Relaxed structures: amorphous SiO2/HfO2 with an oxide layer of 75% Dy and 25% Te

Each slab has the added oxide between SiO2 below and HfO2 above. Learned potentials melted, quenched and relaxed it. DFT then relaxed only its middle, for up to 12 steps.

A slab (Dy6Hf24O109Si24Te2), relaxed in r2SCAN:
165
Lattice="10.5 0 0 0 10.5 0 0 0 30" pbc="T T F"
O 3.003 5.303 5.476
O 2.218 7.992 5.509
O 0.328 6.162 5.709
O 0.389 10.054 5.746
O 3.007 0.001 6.039
O 3.948 2.685 6.03
Si 1.937 6.441 6.014
O 8.006 0.011 6.167
O 9.13 8.247 6.235
Si 4.059 4.326 6.322
O 5.602 4.932 6.256
Si 1.809 9.397 6.271
O 8.254 5.712 6.474
Si 9.46 9.825 6.53
Si 9.542 6.713 6.587
Si 3.913 1.186 6.748
O 5.473 0.71 6.904
Si 6.841 5.403 7.253
Si 6.946 0.243 7.41
O 2.064 6.485 7.639
O 3.537 4.511 7.803
O 1.465 8.93 7.834
O 9.767 10.467 8.02
O 6.519 6.773 8.077
O 10.076 6.903 8.114
O 3.166 1.264 8.194
O 7.048 4.171 8.309
O 6.835 9.361 8.28
O 7.665 1.368 8.361
Si 1.074 7.456 8.474
Si 9.141 1.09 9.036
Si 6.793 7.977 9.136
O 10.055 2.446 9.272
Si 3.588 4.035 9.347
O 1.968 3.939 9.698
Si 3.4 1.206 9.792
Si 6.438 4.401 9.847
O 4.873 4.934 9.886
O 4.142 2.63 9.954
O 8.171 8.147 9.968
O 1.067 7.649 10.075
O 5.511 8.138 10.149
Si 0.951 2.718 10.196
O 1.864 1.35 10.336
O 4.361 0.038 10.384
O 9.023 0.319 10.457
O 7.411 5.514 10.481
O 6.582 3.061 10.773
Si 8.406 9.414 10.986
Si 5.33 9.431 11.13
O 9.841 6.154 11.384
Si 0.188 7.521 11.444
O 6.889 9.88 11.443
O 0.531 3.16 11.688
Si 8.369 5.575 11.797
O 9.631 8.737 11.865
O 8.608 4.072 12.409
Te 6.734 2.506 12.597
O 1.299 7.573 12.616
O 4.658 9.148 12.561
O 4.869 2.226 12.859
O 7.622 6.472 12.884
Si 1.212 3.51 13.107
O 1.736 5.078 13.233
O 2.398 2.442 13.378
O 3.766 6.888 13.46
Si 2.151 6.618 13.599
O 6.609 3.91 13.843
Si 4.529 8.282 13.923
O 8.158 9.978 13.951
Si 3.844 2.662 14.117
O 0.169 3.409 14.336
Dy 8.364 7.742 14.43
Hf 8.733 4.168 14.494
O 3.834 4.212 14.557
O 5.936 7.856 14.625
O 9.629 5.865 14.735
Te 9.466 0.338 14.945
O 3.699 9.023 15.121
O 8.439 2.157 15.153
Dy 5.49 5.373 15.195
O 1.835 6.945 15.156
O 4.198 1.766 15.417
O 10.158 8.897 15.465
Dy 1.22 4.869 15.872
O 7.568 4.505 16.226
Hf 1.941 8.773 16.42
O 8.561 0.049 16.633
O 1.277 0.185 16.613
O 7.862 7.426 16.64
O 1.911 2.847 16.671
O 4.732 6.679 16.785
Dy 5.37 8.655 16.811
O 5.016 4.136 16.988
Dy 7.891 2.199 17.294
Hf 4.11 2.427 17.329
O 10.168 4.989 17.305
Hf 9.298 8.647 17.406
Si 1.259 1.569 17.48
O 0.711 7.974 17.745
O 2.362 5.697 17.803
O 5.818 1.492 17.934
Hf 8.13 5.523 17.903
O 3.294 8.781 17.935
O 10.276 1.879 18.129
Hf 4.347 5.523 18.4
O 2.541 1.398 18.532
O 6.395 9.045 18.717
O 8.381 3.744 18.88
Hf 0.724 5.718 18.887
O 6.368 6.047 18.859
O 9.391 6.85 18.852
O 3.728 3.716 19.078
O 9.1 9.572 19.108
O 0.826 3.998 19.879
Dy 6.02 0.522 19.966
Hf 9.698 2.57 20.102
Hf 6.12 7.706 20.137
Hf 2.86 8.521 20.093
O 4.191 6.731 20.204
Hf 2.59 2.57 20.262
Hf 9.962 8.324 20.32
O 1.16 9.408 20.314
O 4.608 9.313 20.515
O 8.033 1.471 20.567
O 1.029 6.864 20.559
O 0.854 1.591 20.728
O 4.276 1.57 20.707
O 7.943 7.308 20.787
O 2.664 2.842 22.326
O 6.161 2.842 22.323
O 9.662 2.844 22.323
O 2.664 8.089 22.31
O 6.167 8.093 22.309
O 9.671 8.09 22.307
O 2.665 0.314 22.514
O 6.164 0.316 22.518
O 9.667 0.316 22.511
O 2.667 5.56 22.509
O 6.165 5.563 22.502
O 9.666 5.562 22.507
Hf 0.915 1.431 22.805
Hf 4.415 1.431 22.81
Hf 7.916 1.431 22.807
Hf 0.917 6.677 22.79
Hf 4.416 6.679 22.788
Hf 7.916 6.68 22.788
Hf 2.666 4.095 23.908
Hf 6.165 4.098 23.903
Hf 9.664 4.096 23.905
Hf 2.665 9.338 23.898
Hf 6.166 9.34 23.899
Hf 9.667 9.339 23.895
O 0.911 2.797 24.28
O 4.417 2.8 24.283
O 7.913 2.802 24.279
O 0.916 5.24 24.323
O 4.417 5.244 24.324
O 7.912 5.246 24.322
O 0.915 8.041 24.266
O 4.419 8.046 24.261
O 7.918 8.047 24.261
O 0.915 10.483 24.327
O 4.412 10.487 24.333
O 7.918 10.488 24.328

A slab (Dy6Hf24O109Si24Te2), relaxed in r2SCAN:
165
Lattice="10.5 0 0 0 10.5 0 0 0 29" pbc="T T F"
O 7.656 1.917 5.129
O 2.867 2.865 5.093
O 5.545 3.432 5.06
O 0.218 3.483 5.055
O 0.972 0.906 5.191
O 0.403 8.743 5.248
O 8.999 10.304 5.248
O 10.279 6.094 5.366
O 8.203 4.44 5.464
Si 1.363 2.436 5.582
Si 7.058 3.302 5.676
Si 9.795 4.607 5.815
O 2.228 7.192 5.778
Si 0.024 10.211 5.77
Si 4.264 2.882 5.939
Si 7.805 0.562 5.993
Si 0.621 7.326 5.989
O 6.435 10.212 5.989
O 4.045 9.175 6.238
O 4.459 1.349 6.468
Si 3.308 7.849 6.787
Si 5.028 10.358 6.771
O 4.31 6.599 7.077
O 1.403 2.57 7.203
O 6.815 3.069 7.247
O 4.238 3.925 7.197
O 10.083 4.404 7.427
O 0.079 10.281 7.407
O 8.265 0.832 7.538
O 2.075 5.135 7.608
O 0.199 7.421 7.573
Si 3.682 5.298 7.83
Si 1.043 3.939 8.003
O 2.537 8.238 8.176
O 5.268 10.115 8.351
Si 9.358 0.05 8.459
Si 6.668 3.295 8.847
Si 1.158 7.784 8.874
O 6.672 4.909 9.141
O 8.959 9.138 9.163
O 3.947 5.62 9.396
O 5.374 2.533 9.543
O 1.172 3.583 9.535
O 6.578 8.428 9.537
O 9.993 0.957 9.633
O 7.913 2.695 9.68
O 1.162 6.43 9.806
Si 5.329 9.388 9.764
O 1.124 8.905 10.101
O 4.191 8.309 10.187
Si 8.003 8.358 10.267
O 8.256 6.733 10.375
Si 4.308 6.722 10.538
Si 7.066 5.622 10.569
O 5.428 0.089 10.857
Si 5.292 1.754 10.992
Si 0.634 3.515 11.023
Si 10.164 0.961 11.221
O 9.595 3.748 11.223
O 5.734 6.364 11.17
Si 8.059 2.976 11.309
Si 1.573 6.258 11.363
O 0.962 1.954 11.52
O 7.365 4.46 11.638
O 3.137 6.55 11.66
Si 1.05 8.962 11.737
O 7.938 9.076 11.67
O 3.969 2.014 11.849
O 1.373 4.722 11.838
O 8.857 1.559 11.936
O 6.628 2.107 11.857
O 10.387 10.064 11.964
O 0.768 7.404 12.227
O 2.167 9.541 12.773
Dy 7.46 0.128 13.095
Dy 2.562 1.336 13.248
O 1.26 2.858 14.077
O 8.959 3.372 14.065
Te 0.054 4.268 14.332
Te 3.812 5.632 14.53
O 4.294 7.644 14.516
O 9.114 0.189 14.656
O 6.492 1.413 14.701
O 7.054 8.984 14.68
Dy 2.415 8.785 14.935
O 3.403 0.194 14.955
O 2.262 6.358 15.397
O 3.537 4.008 15.645
Dy 8.344 2.071 15.683
O 5.44 5.704 15.674
Hf 5.964 7.765 15.754
Hf 8.788 9.28 15.998
Dy 5.194 0.586 16.134
O 0.045 4.124 16.2
O 0.49 8.969 16.231
O 7.781 7.5 16.655
O 7.581 0.179 16.848
O 7.034 3.488 16.781
Hf 5.073 4.038 17.012
O 5.179 9.008 17.039
Dy 1.679 5.101 17.326
O 4.573 2.153 17.632
O 3.747 5.224 18.025
O 9.14 2.045 18.107
O 2.84 8.823 18.097
Hf 0.898 8.959 18.217
O 9.19 9.077 18.156
O 8.565 5.464 18.474
O 0.752 6.755 18.552
Hf 7.822 3.572 18.653
Hf 7.81 7.46 18.715
Hf 7.951 0.201 18.859
O 0.941 0.397 18.862
O 5.884 6.89 18.89
O 5.926 4.146 19.029
O 0.843 3.912 19.066
Hf 4.582 8.818 19.184
O 6.703 9.234 19.281
O 6.783 1.777 19.372
Hf 0.048 1.964 19.659
Hf 4.849 2.062 19.716
Hf 10.164 5.512 19.792
Hf 4.618 5.553 19.806
O 4.173 0.204 19.982
O 3.73 7.308 20.25
O 9.203 0.529 20.31
O 3.779 3.69 20.308
O 9.092 3.689 20.286
O 9.024 7.179 20.279
O 5.116 2.016 21.905
O 10.367 2.017 21.907
O 5.119 5.518 21.907
O 10.369 5.517 21.908
O 5.119 9.016 21.907
O 10.369 9.016 21.906
O 2.59 2.014 22.101
O 7.84 2.014 22.1
O 2.59 5.513 22.102
O 7.841 5.513 22.102
O 2.591 9.012 22.102
O 7.84 9.013 22.102
Hf 3.703 0.263 22.389
Hf 8.954 0.264 22.389
Hf 3.704 3.763 22.39
Hf 8.955 3.763 22.39
Hf 3.705 7.263 22.391
Hf 8.954 7.264 22.39
Hf 1.118 2.012 23.49
Hf 6.367 2.012 23.49
Hf 1.118 5.512 23.492
Hf 6.369 5.512 23.492
Hf 1.119 9.01 23.492
Hf 6.368 9.011 23.49
O 2.264 0.262 23.912
O 5.072 0.267 23.863
O 7.514 0.261 23.913
O 10.322 0.266 23.863
O 2.264 3.762 23.916
O 5.073 3.766 23.862
O 7.514 3.762 23.915
O 10.322 3.766 23.864
O 2.263 7.259 23.915
O 5.071 7.266 23.866
O 7.513 7.261 23.914
O 10.322 7.267 23.866

A slab (Dy6Hf24O109Si24Te2), relaxed in r2SCAN:
165
Lattice="10.5 0 0 0 10.5 0 0 0 29" pbc="T T F"
O 1.528 5.65 5.179
O 10.086 7.745 5.278
O 4.692 8.739 5.32
O 2.846 0.21 5.428
O 2.357 2.89 5.38
O 7.409 8.107 5.367
O 0.362 1.265 5.454
O 3.949 4.829 5.804
O 2.122 8.178 5.799
O 8.904 10.155 5.848
Si 1.901 1.433 5.942
Si 2.369 4.428 5.934
Si 0.961 7.053 5.861
Si 8.849 8.543 6
Si 3.306 9.261 6.026
O 8.444 2.309 6.08
O 6.804 4.389 6.093
Si 5.981 8.136 6.13
Si 9.491 1.085 6.3
Si 5.364 5.053 6.574
O 5.612 6.641 6.614
Si 8.04 3.655 6.903
O 9.398 4.539 7.155
O 1.598 4.3 7.389
O 0.579 6.617 7.378
O 6.166 9.104 7.438
O 1.927 1.31 7.575
O 8.875 8.168 7.574
O 3.611 9.394 7.626
O 9.86 1.13 7.887
Si 0.256 5.11 7.893
O 5.057 4.369 8.005
O 7.438 3.297 8.38
Si 4.966 9.235 8.517
Si 0.757 1.27 8.691
Si 6.085 3.818 9.128
Si 8.638 8.382 9.146
O 7.561 7.192 9.445
O 4.794 7.913 9.435
O 5.107 0.063 9.458
O 0.083 5.155 9.475
O 0.967 10.34 9.482
O 0.88 2.477 9.725
O 10.104 8.036 9.789
O 8.157 9.758 9.785
O 2.246 8.03 9.886
O 5.261 2.686 9.97
O 6.425 4.944 10.236
Si 0.926 8.874 10.165
Si 3.618 7.326 10.428
O 3.524 5.745 10.463
Si 5.057 1.156 10.649
Si 7.264 6.244 10.695
Si 10.067 5.146 10.994
Si 0.43 2.506 11.309
O 8.693 5.86 11.289
O 9.768 3.615 11.41
O 3.72 1.356 11.506
Dy 3.57 3.84 11.454
Dy 8.348 0.287 11.634
O 6.277 0.966 11.716
O 10.322 1.111 11.741
O 0.818 9.043 11.803
O 3.936 7.963 11.89
O 0.643 5.824 11.983
O 6.641 6.995 11.975
O 1.707 2.883 12.205
O 8.739 8.664 12.623
Si 10.354 8.767 13.066
O 4.58 4.249 13.172
Si 7.344 7.814 13.194
Dy 2.112 0.836 13.279
Si 4.456 8.362 13.354
O 6.113 8.919 13.38
Si 0.707 5.962 13.61
O 3.829 9.814 13.68
Dy 5.702 0.609 13.936
O 8.029 0.642 13.916
O 0.123 10.117 13.899
O 0.364 7.546 13.962
O 2.114 5.424 14.073
O 4.393 7.168 14.402
O 10.077 5.288 14.544
O 7.758 7.081 14.499
O 3.833 1.772 14.57
O 0.746 1.804 14.719
Hf 4.108 5.189 14.785
Te 9.519 0.638 15.235
Dy 0.754 3.759 15.658
O 5.622 4.562 15.895
O 9.277 9.294 15.915
Dy 9.213 6.921 16.036
O 2.872 4.177 16.183
O 5.425 0.346 16.262
O 2.633 10.431 16.293
Te 3.793 1.371 16.421
O 9.425 3.166 16.528
O 0.188 5.523 17.53
O 7.806 5.728 17.617
O 0.497 8.162 17.625
O 0.399 0.273 17.744
O 7.779 0.375 17.745
O 7.6 8.295 17.687
Hf 5.87 4.631 17.826
O 4.138 5.987 17.845
O 4.114 8.942 18.034
Hf 9.144 4.164 18.144
Hf 2.092 9.462 18.092
Hf 9.323 9.479 18.09
Hf 6.049 9.645 18.092
O 1.393 2.915 18.154
Hf 2.837 4.311 18.192
O 7.223 3.243 18.389
O 4.465 3.35 18.476
Hf 0.538 6.754 19.247
Hf 0.586 1.521 19.319
Hf 7.684 1.571 19.364
Hf 7.623 6.947 19.354
Hf 4.18 7.246 19.386
O 9.446 2.732 19.514
O 2.251 7.947 19.469
O 9.375 8.036 19.539
O 6.018 0.372 19.649
O 5.973 8.195 19.58
O 2.166 0.222 19.654
O 5.943 5.656 19.71
O 9.335 0.236 19.791
O 2.186 5.425 19.752
O 9.321 5.531 19.809
O 0.591 1.462 21.437
O 4.092 1.46 21.439
O 7.594 1.463 21.438
O 0.594 6.71 21.436
O 4.093 6.71 21.433
O 7.593 6.713 21.436
O 0.597 4.184 21.632
O 4.095 4.184 21.633
O 7.595 4.185 21.631
O 0.599 9.435 21.634
O 4.095 9.434 21.634
O 7.595 9.436 21.633
Hf 2.348 0.049 21.924
Hf 5.845 0.049 21.923
Hf 9.347 0.049 21.921
Hf 2.346 5.299 21.92
Hf 5.845 5.299 21.919
Hf 9.346 5.299 21.919
Hf 0.596 2.712 23.021
Hf 4.095 2.714 23.023
Hf 7.596 2.714 23.021
Hf 0.596 7.962 23.02
Hf 4.095 7.961 23.02
Hf 7.594 7.963 23.02
O 2.343 1.421 23.393
O 5.845 1.421 23.393
O 9.346 1.417 23.393
O 5.846 3.861 23.447
O 9.345 3.858 23.444
O 2.347 6.67 23.39
O 5.843 6.669 23.39
O 9.344 6.667 23.391
O 5.845 9.11 23.449
O 9.346 9.107 23.444
O 2.346 3.862 23.45
O 2.346 9.111 23.452

A slab (Dy6Hf24O109Si24Te2), relaxed in r2SCAN:
165
Lattice="10.5 0 0 0 10.5 0 0 0 30" pbc="T T F"
O 2.196 9.582 5.463
O 3.457 1.497 5.602
O 4.907 9.695 5.621
O 2.229 6.995 5.748
O 3.56 4.339 5.845
O 10.252 8.343 5.978
Si 3.481 10.419 6.033
Si 1.383 8.343 6.182
O 7.583 8.795 6.233
Si 3.714 2.834 6.532
Si 2.72 5.62 6.512
O 10.402 2.577 6.743
Si 6.082 9.27 6.698
O 9.355 0.16 6.818
O 1.267 4.969 6.832
Si 9.071 9.065 6.889
O 5.261 2.635 7.052
O 6.335 0.138 7.513
Si 0.986 3.529 7.506
Si 9.438 1.567 7.599
O 2.467 2.821 7.629
O 5.471 8.047 7.562
O 3.37 10.364 7.673
O 7.912 2.169 7.752
O 3.667 6.087 7.758
O 1.453 8.596 7.788
Si 6.341 1.71 7.868
O 9.073 8.654 8.477
Si 4.519 7.212 8.57
Si 2.511 9.425 8.691
O 0.241 3.894 8.88
O 10.253 1.353 8.993
O 9.43 6.233 9.218
O 3.45 8.221 9.281
O 5.925 1.83 9.419
Si 8.904 7.652 9.705
O 5.238 6.392 9.761
O 1.717 10.286 9.802
Si 10.256 5 9.97
Si 0.807 1.088 10.211
O 7.369 7.668 10.183
O 1.141 5.659 10.52
O 1.938 2.131 10.808
Si 5.831 1.386 10.947
Si 6.191 6.917 10.949
O 9.686 8.136 11.024
O 5.338 10.349 11.115
O 9.434 4.342 11.172
O 10.164 0.921 11.341
O 7.343 1.495 11.601
O 4.654 2.305 11.598
O 3.076 4.346 11.79
Si 3.063 2.703 11.884
Si 1.903 5.5 11.935
O 6.736 5.704 11.911
O 5.445 7.901 11.966
Si 8.799 1.041 12.203
O 2.589 6.966 12.173
Si 4.933 9.372 12.333
Si 9.814 8.812 12.461
O 0.882 9.233 12.507
O 3.361 9.349 12.656
O 8.725 9.992 12.746
Si 2.164 8.32 12.941
O 0.964 5.153 13.171
Dy 9.542 4.262 13.33
O 9.19 2.037 13.41
O 2.768 2.222 13.392
Te 5.908 4.831 13.418
O 9.657 7.791 13.723
O 5.569 9.906 13.715
O 7.5 4.57 14.365
O 1.766 7.862 14.473
O 5.482 6.194 14.594
Si 0.191 7.981 14.999
Dy 10.299 1.434 15.269
Dy 3.536 1.905 15.338
O 10.391 3.599 15.349
Si 5.086 9.919 15.27
O 3.508 10.048 15.543
O 0.141 9.479 15.644
O 5.64 0.907 15.835
O 4.513 3.961 15.836
Te 3.455 5.574 15.85
O 10.34 6.752 15.971
O 6.029 8.931 16.128
O 1.73 1.49 16.305
O 8.664 1.119 16.64
Dy 6.656 5.181 16.708
Hf 10.487 4.948 16.849
O 2.07 4.844 16.87
Hf 7.125 10.45 16.977
O 8.572 4.388 17.125
O 4.599 6.304 17.206
Dy 1.785 9.932 17.161
O 0.55 0.825 18.478
O 6.62 1.14 18.478
Dy 8.578 2.527 18.453
O 7.079 6.489 18.497
O 3.44 9.08 18.505
O 7.386 9.172 18.53
O 3.463 1.146 18.584
O 0.123 3.552 18.581
O 6.517 3.786 18.552
O 10.237 6.133 18.66
O 10.339 8.881 18.669
O 3.497 3.626 18.831
Hf 4.618 7.524 18.944
Hf 1.788 2.357 19.042
Hf 8.818 7.637 19.103
Hf 5.087 2.367 19.182
O 2.958 6.593 19.419
O 8.724 0.908 20.088
Hf 10.246 4.892 20.215
Hf 6.941 5.128 20.175
Hf 0.03 10.227 20.152
Hf 3.413 10.249 20.234
Hf 7.033 10.33 20.234
Hf 3.507 4.977 20.309
O 5.236 6.157 20.368
O 8.629 3.706 20.506
O 5.157 8.885 20.533
O 5.221 0.944 20.571
O 1.799 1.183 20.616
O 8.646 6.24 20.602
O 1.637 3.975 20.652
O 8.677 8.919 20.726
O 1.729 9.106 20.73
O 5.241 3.671 20.758
O 3.441 10.123 22.347
O 6.943 10.124 22.349
O 10.445 10.124 22.347
O 3.444 4.875 22.367
O 6.946 4.877 22.366
O 10.445 4.876 22.365
O 6.945 7.598 22.549
O 10.445 7.598 22.548
O 3.449 2.35 22.556
O 6.948 2.353 22.557
O 10.446 2.353 22.556
O 3.446 7.598 22.55
Hf 1.696 8.715 22.832
Hf 5.196 8.715 22.832
Hf 8.696 8.714 22.832
Hf 1.698 3.467 22.852
Hf 5.197 3.467 22.852
Hf 8.696 3.468 22.852
Hf 3.447 0.876 23.935
Hf 6.947 0.878 23.936
Hf 10.447 0.878 23.935
Hf 3.445 6.135 23.946
Hf 6.945 6.135 23.946
Hf 10.445 6.134 23.945
O 1.694 4.842 24.32
O 5.195 4.843 24.32
O 8.694 4.842 24.321
O 1.697 10.089 24.3
O 5.194 10.089 24.299
O 8.699 10.087 24.3
O 1.697 2.028 24.371
O 5.199 2.027 24.374
O 8.697 2.027 24.374
O 1.694 7.284 24.365
O 5.195 7.285 24.367
O 8.695 7.284 24.367

A slab (Dy6Hf24O109Si24Te2), relaxed in r2SCAN:
165
Lattice="10.5 0 0 0 10.5 0 0 0 30" pbc="T T F"
O 2.8 1.732 5.407
O 3.78 4.45 5.5
O 2.109 9.531 5.639
O 5.702 6.305 5.755
O 2.849 6.98 5.832
Si 3.501 2.99 6.189
Si 4.111 5.93 6.151
O 8.087 7.658 6.225
Si 2.239 0.499 6.338
O 0.204 7.961 6.537
Si 1.842 8.138 6.481
O 8.111 5.045 6.628
Si 7.133 6.383 6.627
O 4.866 2.257 6.679
O 9.102 10.183 6.743
O 0.777 1.049 6.764
Si 9.228 8.556 6.995
O 8.94 2.442 7.052
Si 9.775 1.052 7.352
O 2.535 3.349 7.454
O 3.264 0.193 7.619
Si 8.142 3.76 7.653
O 4.159 5.885 7.775
O 6.579 3.515 7.931
O 2.259 8.384 8.05
Si 5.511 2.351 8.154
O 6.653 6.576 8.169
O 4.837 8.443 8.183
Si 3.508 9.333 8.513
Si 5.133 6.892 8.618
O 8.918 8.432 8.585
O 6.283 1.079 8.799
O 9.939 0.973 8.972
Si 2.794 3.078 9.023
O 4.367 2.756 9.222
O 8.663 4.085 9.164
O 1.849 1.89 9.615
O 2.422 4.416 9.876
O 3.508 9.825 10.025
Si 6.954 0.728 10.237
Si 0.366 1.567 10.203
O 4.982 6.732 10.206
Si 8.599 8.569 10.153
O 8.042 10.085 10.294
Si 8.626 3.367 10.614
O 7.608 2.108 10.68
O 10.179 2.92 10.753
O 7.525 7.576 10.762
O 9.985 8.367 10.976
O 0.652 6.005 11.14
O 5.745 0.257 11.236
Si 1.994 5.13 11.261
Si 4.292 10.084 11.405
O 0.453 0.719 11.609
Si 4.446 6.995 11.703
O 8.14 4.276 11.792
O 3.095 6.189 11.773
Si 0.186 7.333 12.009
O 4.31 8.582 12.097
Dy 7.593 6.156 12.302
O 2.022 4.007 12.431
O 3.476 0.433 12.476
O 1.334 8.075 12.794
O 5.433 6.439 12.862
Si 10.3 1.155 13.066
O 9.594 6.672 13.06
O 8.741 0.905 13.179
Te 4.455 2.563 13.31
O 0.162 2.658 13.59
Dy 2.53 9.409 13.826
Si 1.548 3.423 13.878
O 0.625 0.263 14.225
O 2.774 2.285 14.172
O 5.408 1.279 14.414
O 4.717 4.061 14.409
O 8.898 8.685 14.534
O 7.498 6.133 14.613
Dy 7.621 10.385 14.637
Hf 5.348 6.694 14.94
O 3.548 7.59 14.935
Te 9.135 6.971 15.137
O 1.628 4.357 15.151
O 6.286 8.422 15.225
O 3.725 10.135 15.741
Si 0.355 0.059 15.871
Si 4.824 0.799 15.966
O 1.153 9.12 15.974
O 9.258 0.29 16.214
Dy 3.441 3.98 16.343
O 6.253 0.181 16.497
O 5.031 5.532 16.584
O 4.298 2.075 16.737
O 1.14 1.105 16.843
Hf 2.904 8.34 16.761
O 8.223 7.409 16.976
Hf 6.603 8.706 17.242
O 2.135 6.646 17.418
O 4.824 7.882 17.439
Dy 8.956 0.892 18.498
O 2.926 9.512 18.52
Hf 5.13 6.023 18.596
Hf 1.71 0.691 18.741
O 3.523 4.592 18.69
O 6.792 4.843 18.73
O 0.01 9.871 18.722
O 7.347 9.935 18.69
O 0.031 5.067 18.912
Dy 8.54 6.153 18.872
O 6.582 7.458 19.13
Hf 1.903 5.95 19.241
O 0.278 1.918 19.515
O 2.954 1.949 19.469
O 8.452 2.716 19.591
O 3.749 6.978 19.795
Hf 10.278 3.641 20.334
O 1.367 7.56 20.277
O 8.862 7.716 20.297
O 5.437 2.376 20.425
Hf 3.747 3.403 20.424
Hf 6.889 3.661 20.401
Hf 3.361 8.823 20.383
Hf 7.137 8.957 20.408
Hf 10.429 8.95 20.455
O 1.755 4.519 20.825
O 5.223 4.962 20.843
O 5.19 9.609 20.794
O 8.67 4.879 20.91
O 1.744 10.13 20.853
O 8.738 10.234 20.902
O 3.467 3.656 22.531
O 6.967 3.655 22.533
O 10.467 3.657 22.535
O 3.468 8.905 22.532
O 6.967 8.905 22.532
O 10.466 8.907 22.531
O 3.468 0.932 22.727
O 6.968 0.933 22.729
O 10.467 0.933 22.729
O 3.468 6.183 22.729
O 6.969 6.182 22.729
O 10.469 6.184 22.725
Hf 1.717 5.071 23.017
Hf 5.218 5.07 23.017
Hf 8.718 5.07 23.016
Hf 1.716 10.32 23.014
Hf 5.218 10.32 23.016
Hf 8.716 10.321 23.016
Hf 3.468 2.406 24.115
Hf 6.968 2.407 24.117
Hf 10.468 2.406 24.117
Hf 3.468 7.656 24.116
Hf 6.969 7.655 24.116
Hf 10.468 7.655 24.115
O 1.717 1.26 24.539
O 5.217 1.26 24.541
O 8.718 1.262 24.541
O 1.721 3.7 24.489
O 5.214 3.701 24.49
O 8.714 3.702 24.491
O 1.716 6.51 24.541
O 5.218 6.51 24.541
O 8.72 6.51 24.541
O 1.716 8.951 24.487
O 5.217 8.95 24.489
O 8.716 8.95 24.489
